Relaxed structures from a DFT study of F on O's site in amorphous In-Ga-Zn oxide (In:Ga:Zn = 5:1:6)

They can include metastable forms and reference structures, such as a clean host or a free molecule. Learned potentials proposed many of the starting structures, and made any amorphous part.

A periodic cell (FGa6In30O89Zn36, charge +1), relaxed in r2SCAN:
162
Lattice="12.6607 0 0 0 12.6607 0 0 0 12.6607" pbc="T T T"
O 7.851 0.304 0.097
Zn 0.401 7.046 0.068
Zn 2.402 2.293 0.243
O 10.068 3.782 0.162
O 5.679 6.987 0.258
O 2.199 11.911 0.267
O 11.243 7.949 0.516
O 2.78 4.23 0.587
In 3.777 6.07 0.556
In 2.426 9.841 0.639
Zn 5.477 2.373 0.682
O 6.919 3.598 0.663
In 6.373 11.559 0.738
O 6.733 9.503 0.87
In 6.872 5.609 1.282
In 11.737 0.136 1.383
O 3.297 7.983 1.385
O 11.946 2.291 1.639
O 8.605 6.939 1.571
Zn 5.16 8.503 1.61
O 11.812 10.549 1.579
F 4.422 10.626 1.594
Zn 9.763 10.643 1.663
Zn 8.241 0.845 1.93
Ga 10.341 3.219 1.914
O 0.691 6.678 1.979
O 2.355 1.846 2.122
O 4.807 5.208 2.235
Zn 2.413 12.551 2.191
Zn 7.699 8.464 2.377
O 9.925 12.512 2.357
Zn 11.682 7.817 2.459
O 5.354 2.498 2.59
O 8.862 2.473 2.646
Zn 0.116 5.007 2.649
O 6.551 12.554 2.603
O 2.119 10.07 2.664
In 3.433 3.624 2.815
O 10.902 4.664 2.935
O 0.497 12.565 2.884
O 8.627 9.977 3.121
Zn 7.203 3.286 3.191
Zn 9.445 5.946 3.238
In 2.167 7.814 3.23
O 5.972 7.793 3.209
O 7.559 5.196 3.266
In 0.531 2.017 3.445
In 0.233 10.496 3.452
O 1.421 3.963 3.609
Zn 3.964 10.463 3.758
Zn 4.911 6.255 3.877
Zn 7.366 11.319 3.948
O 3.512 12.35 3.865
O 10.448 7.499 3.962
O 0.267 8.399 3.974
In 5.132 1.046 4.065
O 2.963 6.023 4.084
O 11.258 2.024 4.441
In 10.35 0.15 4.465
O 11.075 10.767 4.532
O 3.62 8.726 4.608
O 5.775 10.543 4.728
O 8.36 0.046 4.893
O 3.882 2.729 4.852
O 6.875 2.612 5.027
Zn 5.858 8.623 5.006
In 9.531 9.222 4.983
Zn 10.661 3.802 5.061
Zn 7.651 6.077 5.069
Ga 1.71 5.251 5.196
O 1.04 1.203 5.314
O 7.787 8.01 5.325
O 12.463 5.053 5.415
O 9.348 5.201 5.45
Zn 2.307 12.372 5.439
O 1.262 10.675 5.473
In 11.957 7.087 5.566
Zn 5.372 3.668 5.691
O 5.747 5.619 5.659
Ga 7.545 1.224 6.027
O 5.802 0.444 6.106
Zn 2.322 2.326 6.241
O 1.383 7.092 6.236
In 2.431 9.029 6.293
O 11.181 8.785 6.544
In 12.079 10.708 6.472
Zn 5.452 11.213 6.537
Zn 12.141 1.428 6.588
O 2.142 4.21 6.647
O 8.662 10.337 6.641
O 10.983 12.488 6.614
O 10.912 3.019 6.977
O 5.572 8.235 7.046
O 3.056 0.669 7.065
O 3.628 10.638 7.127
Zn 7.534 8.865 7.239
Zn 9.428 5.462 7.345
Ga 5.354 6.44 7.283
Zn 4.825 1.335 7.571
In 12.612 4.165 7.59
O 8.37 1.152 7.671
O 5.286 3.282 7.651
O 11.268 6.04 7.748
O 0.747 2.218 7.918
In 9.245 11.866 7.932
O 3.779 6.084 8.149
O 8.679 7.439 8.053
Zn 3.387 4.194 8.165
Zn 1.751 6.749 8.19
O 6.178 10.606 8.273
O 0.507 11.003 8.307
O 2.551 8.507 8.378
O 8.487 4.165 8.492
In 10.71 8.09 8.528
In 2.556 11.912 8.529
In 9.846 2.491 8.725
Ga 6.682 3.9 8.758
O 6.276 5.756 8.827
In 4.511 9.357 8.773
O 1.114 5.173 9.103
O 10.388 10.1 9.138
O 10.673 0.17 9.377
O 4.837 0.628 9.369
O 0.001 7.836 9.384
Ga 11.749 11.365 9.48
Zn 1.538 2.079 9.616
O 3.162 3.292 9.832
O 11.394 3.699 9.753
In 7.912 6.726 9.847
In 6.286 11.946 9.865
In 11.895 5.799 9.981
Zn 4.563 6.496 9.976
In 1.346 9.278 10.033
O 8.291 11.667 9.958
O 5.561 8.138 10.119
O 3.128 10.501 10.084
O 2.044 0.328 10.258
O 10.164 6.867 10.346
O 6.465 3.13 10.387
Zn 4.712 2.289 10.487
Zn 9.072 9.97 10.682
O 9.363 2.102 10.759
O 12.625 10.774 10.98
In 1.94 4.569 11.131
O 3.209 6.209 11.221
O 8.196 8.387 11.203
In 9.507 0.106 11.389
Zn 3.607 12.333 11.449
O 1.019 2.611 11.521
O 5.337 11.425 11.63
Zn 0.753 12.493 11.605
In 11.584 2.87 11.709
In 8.177 3.527 11.691
O 8.024 5.631 11.651
O 0.108 5.393 11.841
Zn 6.348 8.537 11.833
O 11.618 0.641 12.032
O 1.19 8.721 12.107
O 4.17 1.565 12.248
O 9.892 10.769 12.3
In 9.521 7.059 12.359
Zn 11.742 9.759 12.441

A periodic cell (FGa6In30O89Zn36, charge +1), relaxed in HSE06:
162
Lattice="12.6607 0 0 0 12.6607 0 0 0 12.6607" pbc="T T T"
O 7.884 0.256 0.094
Zn 0.414 7.069 0.06
O 10.082 3.666 0.155
Zn 2.39 2.317 0.269
O 5.696 6.939 0.276
O 2.209 11.897 0.262
O 11.239 7.957 0.492
O 2.748 4.244 0.649
In 3.787 6.048 0.582
In 2.443 9.835 0.639
Zn 5.468 2.387 0.723
O 6.918 3.605 0.654
In 6.393 11.532 0.724
O 6.736 9.481 0.837
In 6.877 5.586 1.313
In 11.733 0.135 1.398
O 3.305 7.966 1.39
O 8.605 6.929 1.556
Zn 5.174 8.475 1.601
F 4.432 10.586 1.602
O 11.803 10.557 1.576
O 11.96 2.258 1.689
Zn 9.758 10.655 1.66
Zn 8.241 0.83 1.923
Ga 10.356 3.187 1.92
O 0.679 6.684 1.975
O 2.366 1.84 2.146
Zn 2.408 12.543 2.19
O 4.802 5.188 2.263
Zn 11.682 7.82 2.432
Zn 7.698 8.456 2.365
O 9.932 12.511 2.373
O 5.375 2.492 2.63
O 8.865 2.458 2.638
Zn 0.141 4.988 2.615
O 2.106 10.067 2.646
O 6.542 12.539 2.575
In 3.425 3.617 2.837
O 10.917 4.649 2.907
O 0.499 12.554 2.88
O 8.62 9.973 3.117
Zn 7.235 3.278 3.246
Zn 9.468 5.933 3.244
In 2.164 7.823 3.215
O 5.97 7.793 3.22
O 7.576 5.194 3.266
In 0.23 10.503 3.445
In 0.538 1.996 3.465
O 1.414 3.947 3.624
Zn 3.97 10.456 3.757
Zn 4.881 6.268 3.889
O 10.457 7.515 3.943
O 0.272 8.414 3.943
Zn 7.356 11.33 3.935
O 3.509 12.341 3.875
In 5.096 1.047 4.073
O 2.928 6.037 4.076
In 10.334 0.144 4.476
O 11.266 2 4.48
O 11.072 10.769 4.527
O 3.599 8.726 4.602
O 5.774 10.552 4.735
O 8.348 0.056 4.893
O 3.889 2.741 4.861
Zn 5.886 8.639 5.011
In 9.536 9.229 4.971
O 6.925 2.677 5.093
Zn 10.678 3.807 5.055
Zn 7.636 6.071 5.064
Ga 1.697 5.255 5.194
O 1.045 1.191 5.321
O 7.814 8.009 5.313
O 12.454 5.092 5.407
O 9.351 5.205 5.418
In 11.989 7.128 5.502
O 1.237 10.669 5.467
Zn 2.31 12.36 5.461
Zn 5.377 3.679 5.717
O 5.735 5.647 5.675
Ga 7.544 1.238 6.028
O 5.788 0.486 6.088
Zn 2.308 2.329 6.248
O 1.374 7.115 6.224
In 2.42 9.039 6.279
O 11.198 8.775 6.528
In 12.065 10.709 6.461
Zn 5.428 11.245 6.528
Zn 12.119 1.438 6.585
O 2.127 4.217 6.641
O 10.974 12.479 6.613
O 8.685 10.327 6.656
O 10.896 3.051 6.994
O 3.049 0.684 7.096
O 5.613 8.26 7.055
O 3.586 10.669 7.086
Zn 7.591 8.814 7.222
Zn 9.471 5.458 7.302
Ga 5.358 6.474 7.303
Zn 4.822 1.354 7.594
In 12.613 4.176 7.582
O 8.388 1.156 7.661
O 5.276 3.316 7.673
O 11.293 6.007 7.789
O 0.723 2.236 7.915
In 9.24 11.87 7.936
O 8.741 7.401 8.035
Zn 3.348 4.243 8.186
O 3.783 6.115 8.154
Zn 1.698 6.787 8.192
O 6.114 10.678 8.277
O 0.482 11.005 8.289
O 2.555 8.532 8.35
O 8.471 4.228 8.511
In 10.764 8.065 8.512
In 2.506 11.913 8.517
In 9.805 2.537 8.719
Ga 6.657 3.95 8.775
O 6.288 5.813 8.848
In 4.489 9.406 8.751
O 1.119 5.163 9.098
O 10.39 10.041 9.143
O 10.662 0.105 9.395
O 4.883 0.691 9.397
O 0.052 7.821 9.359
Ga 11.734 11.307 9.478
Zn 1.541 2.094 9.611
O 3.146 3.308 9.839
O 11.367 3.685 9.774
In 8.054 6.598 9.809
O 8.269 11.639 9.944
In 6.273 11.963 9.88
In 11.906 5.77 9.985
Zn 4.537 6.541 9.982
In 1.371 9.271 10.034
O 3.1 10.535 10.044
O 2.026 0.338 10.246
O 5.397 8.227 10.171
O 6.467 3.187 10.401
O 10.223 6.888 10.356
Zn 4.718 2.337 10.503
O 9.322 2.065 10.719
Zn 9.043 9.933 10.656
O 12.629 10.739 10.971
In 1.933 4.566 11.146
O 8.178 8.319 11.134
O 3.241 6.144 11.259
In 9.503 0.073 11.361
Zn 3.604 12.392 11.449
O 1.006 2.624 11.533
O 8.12 5.586 11.632
O 5.329 11.49 11.645
Zn 0.757 12.455 11.594
In 11.575 2.809 11.677
In 8.185 3.493 11.704
O 0.129 5.42 11.83
Zn 6.352 8.469 11.805
O 11.616 0.613 12.047
O 1.259 8.712 12.088
O 4.16 1.617 12.261
O 9.869 10.738 12.279
In 9.513 7.078 12.351
Zn 11.704 9.775 12.434

A periodic cell (FGa6In30O89Zn36, charge -1), relaxed in r2SCAN:
162
Lattice="12.6607 0 0 0 12.6607 0 0 0 12.6607" pbc="T T T"
O 7.869 0.239 0.091
O 9.993 3.794 0.091
Zn 0.354 6.925 0.124
O 5.61 7.034 0.246
Zn 2.33 1.913 0.34
O 11.192 7.769 0.368
In 2.501 9.933 0.493
O 2.922 4.122 0.576
In 3.728 6.091 0.582
O 1.261 12.656 0.603
Zn 5.372 2.461 0.667
O 6.846 3.659 0.654
O 6.72 9.517 0.836
In 6.35 11.583 0.752
In 11.909 0.341 1.29
In 6.792 5.659 1.304
O 3.236 8.006 1.436
O 8.52 6.973 1.525
O 11.979 2.467 1.573
Zn 5.105 8.567 1.612
Zn 9.847 10.645 1.641
O 11.737 9.987 1.764
Zn 8.32 0.786 1.906
Ga 10.306 3.278 1.867
F 4.645 10.663 1.898
O 0.619 6.716 2.055
O 10.08 12.521 2.217
O 2.339 1.811 2.313
O 4.768 5.257 2.266
Zn 7.669 8.533 2.317
Zn 11.646 8.019 2.362
Zn 2.201 12.484 2.393
O 8.837 2.471 2.538
O 2.1 10.412 2.538
O 5.331 2.545 2.594
O 6.58 12.615 2.608
In 3.41 3.63 2.799
O 10.773 4.739 2.864
Zn 12.646 5.138 2.942
Zn 7.206 3.294 3.12
O 8.612 10.025 3.076
Zn 9.409 6.062 3.15
In 2.16 7.771 3.232
O 5.955 7.811 3.186
O 0.119 12.614 3.186
O 7.55 5.215 3.265
In 0.502 2.125 3.501
In 0.227 10.481 3.481
O 1.465 4.02 3.635
Zn 3.967 10.528 3.811
Zn 4.913 6.278 3.907
O 10.454 7.585 3.889
Zn 7.393 11.366 3.939
In 5.134 1.064 4.038
O 3.5 12.4 3.987
O 0.386 8.444 4.097
O 2.986 6.064 4.207
In 10.54 0.16 4.344
O 11.2 2.158 4.339
O 3.562 8.787 4.568
O 11.051 10.714 4.557
O 5.826 10.553 4.74
O 8.504 0.078 4.779
O 3.92 2.773 4.886
In 9.5 9.253 4.937
O 6.935 2.612 4.976
Zn 5.872 8.638 4.974
Zn 10.636 3.855 5.086
O 12.417 5.198 5.084
Zn 7.684 6.085 5.067
Ga 1.676 5.287 5.255
O 7.787 8.025 5.314
O 1.019 1.301 5.384
O 9.37 5.255 5.501
In 11.942 7.147 5.514
O 1.251 10.715 5.508
Zn 2.251 12.42 5.491
O 5.779 5.609 5.646
Zn 5.46 3.66 5.678
Ga 7.635 1.203 5.926
O 5.873 0.445 6.059
Zn 2.419 2.364 6.172
O 1.348 7.049 6.295
In 2.377 9.01 6.268
In 12.052 10.683 6.478
Zn 5.472 11.229 6.524
O 11.151 8.762 6.565
O 8.661 10.362 6.612
O 11.016 12.497 6.556
Zn 12.187 1.374 6.717
O 1.965 4.178 6.713
O 10.96 2.995 6.994
O 5.544 8.188 6.996
O 3.079 0.706 7.083
O 3.646 10.618 7.077
Zn 7.531 8.893 7.223
Ga 5.322 6.396 7.26
Zn 9.437 5.452 7.402
Zn 4.891 1.32 7.537
O 8.398 1.133 7.598
O 5.265 3.277 7.622
In 12.602 4.037 7.834
O 11.315 5.959 7.762
In 9.275 11.869 7.902
O 8.649 7.439 8.033
O 0.709 2.091 8.102
O 3.745 6.034 8.129
Zn 3.348 4.149 8.18
Zn 1.694 6.723 8.23
O 6.218 10.531 8.229
O 0.513 10.989 8.288
O 8.431 4.118 8.434
O 2.534 8.475 8.354
In 10.705 8.032 8.525
In 2.568 11.88 8.477
In 9.803 2.479 8.72
In 4.528 9.285 8.68
Ga 6.636 3.873 8.772
O 6.237 5.728 8.796
O 10.413 10.048 9.124
O 1.145 5.14 9.218
O 10.691 0.135 9.322
O 4.925 0.579 9.305
O 0.017 7.794 9.382
Ga 11.755 11.317 9.471
Zn 1.669 1.962 9.692
O 3.212 3.222 9.842
O 11.351 3.704 9.79
In 7.785 6.809 9.814
In 6.33 11.878 9.836
O 8.335 11.63 9.933
Zn 4.53 6.449 9.972
O 3.179 10.42 9.954
In 11.915 5.814 10.056
O 5.596 8.069 10.065
In 1.366 9.224 10.091
O 2.156 0.185 10.306
O 10.129 6.823 10.281
O 6.341 3.166 10.411
Zn 4.689 2.106 10.556
O 9.087 2.051 10.624
Zn 9.145 9.968 10.716
O 12.658 10.772 10.969
In 2.022 4.446 11.221
O 3.18 6.184 11.231
O 8.174 8.417 11.184
In 9.501 0.139 11.368
O 1.078 2.531 11.545
Zn 3.518 11.771 11.471
Zn 0.618 12.611 11.456
O 7.938 5.643 11.572
O 5.423 11.277 11.587
In 8.099 3.533 11.662
In 11.694 3.019 11.801
Zn 6.303 8.598 11.809
O 11.466 0.808 11.942
O 0.11 5.225 11.897
O 1.063 8.641 12.145
O 4.173 1.421 12.325
In 9.445 6.996 12.297
O 10.026 10.764 12.286
Zn 11.823 9.646 12.454

A periodic cell (FGa6In30O89Zn36, charge -1), relaxed in HSE06:
162
Lattice="12.6607 0 0 0 12.6607 0 0 0 12.6607" pbc="T T T"
O 7.911 0.181 0.09
O 10.012 3.68 0.089
Zn 0.338 6.908 0.127
O 5.629 6.977 0.264
Zn 2.338 1.932 0.365
O 11.177 7.764 0.363
In 2.496 9.888 0.493
O 1.257 0.049 0.603
O 2.848 4.161 0.646
In 3.741 6.065 0.6
Zn 5.408 2.49 0.748
O 6.886 3.673 0.668
In 6.362 11.556 0.726
O 6.713 9.492 0.778
In 11.918 0.358 1.295
In 6.795 5.636 1.359
O 3.239 7.975 1.438
O 8.512 6.966 1.518
O 11.999 2.448 1.633
Zn 5.114 8.54 1.593
Zn 9.855 10.658 1.623
O 11.739 9.994 1.751
Zn 8.32 0.776 1.891
Ga 10.319 3.248 1.872
F 4.667 10.615 1.906
O 0.605 6.709 2.056
O 10.098 12.523 2.222
O 4.769 5.237 2.292
Zn 11.65 8.029 2.34
Zn 7.66 8.537 2.291
O 2.376 1.805 2.35
Zn 2.192 12.469 2.375
O 2.088 10.394 2.519
O 8.855 2.445 2.556
O 6.558 12.606 2.568
O 5.382 2.564 2.677
In 3.398 3.637 2.829
O 10.776 4.722 2.844
Zn 12.659 5.111 2.924
O 8.596 10.033 3.059
Zn 7.273 3.288 3.228
Zn 9.43 6.058 3.154
In 2.154 7.757 3.221
O 5.948 7.814 3.192
O 0.143 12.603 3.172
O 7.572 5.222 3.283
In 0.516 2.094 3.52
In 0.221 10.49 3.465
O 1.453 3.99 3.666
Zn 3.958 10.501 3.799
Zn 4.885 6.289 3.922
O 10.453 7.61 3.868
Zn 7.368 11.383 3.915
In 5.066 1.048 4.021
O 3.482 12.371 3.989
O 0.39 8.46 4.054
O 2.953 6.05 4.192
In 10.505 0.161 4.346
O 11.225 2.125 4.399
O 11.04 10.725 4.54
O 3.534 8.769 4.566
O 5.815 10.567 4.746
O 8.476 0.095 4.774
O 3.929 2.776 4.907
In 9.497 9.268 4.914
Zn 5.907 8.659 4.972
O 7.063 2.75 5.112
Zn 10.657 3.859 5.076
O 12.406 5.237 5.053
Zn 7.676 6.078 5.083
Ga 1.654 5.285 5.262
O 7.81 8.031 5.297
O 1.025 1.282 5.396
In 11.965 7.19 5.439
O 9.39 5.269 5.471
O 1.221 10.703 5.499
Zn 2.249 12.4 5.505
Zn 5.472 3.669 5.701
O 5.766 5.644 5.663
Ga 7.634 1.23 5.931
O 5.852 0.509 6.01
Zn 2.409 2.365 6.175
O 1.336 7.061 6.27
In 2.357 9.019 6.254
O 11.177 8.756 6.541
In 12.029 10.693 6.457
Zn 5.438 11.279 6.509
O 10.994 12.492 6.549
O 8.686 10.348 6.627
Zn 12.158 1.388 6.697
O 1.942 4.178 6.719
O 10.939 3.019 7.019
O 5.588 8.218 7.005
O 3.599 10.647 7.041
O 3.075 0.71 7.105
Zn 7.579 8.851 7.206
Ga 5.334 6.433 7.285
Zn 9.496 5.425 7.359
Zn 4.883 1.357 7.542
O 8.406 1.125 7.597
O 5.252 3.327 7.646
O 11.345 5.923 7.807
In 12.601 4.011 7.873
In 9.266 11.869 7.908
O 8.716 7.405 7.999
O 0.681 2.075 8.116
O 3.756 6.063 8.134
Zn 3.317 4.194 8.208
Zn 1.66 6.74 8.212
O 6.153 10.619 8.221
O 2.525 8.491 8.319
O 0.477 11 8.257
O 8.422 4.182 8.473
In 10.756 8.014 8.495
In 2.495 11.877 8.455
In 4.507 9.334 8.642
In 9.758 2.509 8.717
Ga 6.611 3.924 8.794
O 6.258 5.792 8.822
O 10.415 9.994 9.126
O 1.152 5.135 9.218
O 10.678 0.076 9.337
O 5.008 0.684 9.314
O 0.049 7.782 9.366
Ga 11.739 11.265 9.468
Zn 1.688 1.966 9.694
O 11.331 3.695 9.796
In 7.968 6.658 9.768
In 6.321 11.92 9.833
O 3.199 3.244 9.859
O 3.131 10.433 9.9
O 8.315 11.603 9.922
Zn 4.492 6.503 9.982
In 11.928 5.802 10.051
O 5.419 8.167 10.098
In 1.38 9.202 10.099
O 2.15 0.181 10.288
O 10.179 6.848 10.287
O 6.353 3.234 10.435
O 9.059 2.019 10.599
Zn 4.703 2.154 10.59
Zn 9.111 9.93 10.69
O 0.011 10.751 10.952
O 8.15 8.343 11.104
In 2.012 4.442 11.249
In 9.509 0.108 11.341
O 3.186 6.143 11.268
O 1.069 2.54 11.55
Zn 3.478 11.678 11.452
Zn 0.63 12.584 11.462
O 8.046 5.596 11.554
O 5.404 11.391 11.584
In 8.113 3.502 11.675
In 11.694 2.983 11.768
Zn 6.303 8.508 11.769
O 0.098 5.221 11.882
O 11.457 0.788 11.951
O 1.059 8.614 12.131
In 9.432 7.024 12.299
O 10.015 10.721 12.255
O 4.189 1.547 12.37
Zn 11.817 9.635 12.439
